Relaxed structures: Pt(001) on CdF2(110) (fluorite structure)

The metal film is strained to fit the substrate, and the learned potential PET-MAD placed it. DFT then relaxed the substrate's upper half and the film's two nearest planes, with the rest of the film rigid.

The substrate's slab alone (15 Cd and 30 F atoms), relaxed in r2SCAN+rVV10:
45
Lattice="0 5.3644 0 -11.3797 0 0 0 0 26.954" pbc="T T F"
F -9.484 1.272 5.5
F -5.691 1.272 5.5
F -1.898 1.272 5.5
F -9.483 4.088 5.5
F -5.69 4.088 5.5
F -1.897 4.088 5.5
Cd -7.587 5.362 5.671
Cd -3.794 5.362 5.671
Cd -0.001 5.362 5.671
Cd -9.483 2.681 7.365
Cd -5.69 2.681 7.365
Cd -1.897 2.681 7.365
F -7.587 1.361 7.457
F -3.794 1.361 7.457
F -0.001 1.361 7.457
F -7.587 4 7.457
F -3.794 4 7.457
F 0 4 7.457
Cd -7.586 0 9.329
Cd -3.793 0 9.329
Cd 0 0 9.329
F -9.483 1.341 9.329
F -5.69 1.341 9.329
F -1.897 1.341 9.329
F -9.483 4.023 9.329
F -5.69 4.023 9.329
F -1.897 4.023 9.329
F -7.587 1.361 11.2
F -3.794 1.361 11.2
F 0 1.361 11.2
F -7.587 4.001 11.2
F -3.794 4.001 11.2
F -0.001 4.001 11.2
Cd -9.483 2.681 11.293
Cd -5.69 2.681 11.293
Cd -1.897 2.681 11.293
Cd -7.587 5.363 12.985
Cd -3.794 5.363 12.985
Cd -0.001 5.363 12.985
F -9.483 1.273 13.156
F -5.69 1.273 13.156
F -1.897 1.273 13.156
F -9.484 4.09 13.156
F -5.691 4.09 13.156
F -1.898 4.09 13.156

The strained film alone (32 Pt atoms), relaxed in r2SCAN+rVV10:
32
Lattice="0 5.3644 0 -11.3797 0 0 0 0 26.954" pbc="T T F"
Pt -9.114 2.568 15.303
Pt -6.269 2.568 15.303
Pt -3.424 2.568 15.303
Pt -0.579 2.568 15.303
Pt -9.114 5.25 15.303
Pt -6.269 5.25 15.303
Pt -3.424 5.25 15.303
Pt -0.579 5.25 15.303
Pt -10.535 1.229 17.23
Pt -7.69 1.229 17.23
Pt -4.846 1.229 17.23
Pt -2.001 1.229 17.23
Pt -10.535 3.912 17.23
Pt -7.69 3.912 17.23
Pt -4.846 3.912 17.23
Pt -2.001 3.912 17.23
Pt -9.111 2.573 19.178
Pt -6.266 2.573 19.178
Pt -3.421 2.573 19.178
Pt -0.576 2.573 19.178
Pt -9.111 5.255 19.178
Pt -6.266 5.255 19.178
Pt -3.421 5.255 19.178
Pt -0.576 5.255 19.178
Pt -10.534 1.232 21.141
Pt -7.689 1.232 21.141
Pt -4.844 1.232 21.141
Pt -1.999 1.232 21.141
Pt -10.534 3.914 21.141
Pt -7.689 3.914 21.141
Pt -4.844 3.914 21.141
Pt -1.999 3.914 21.141
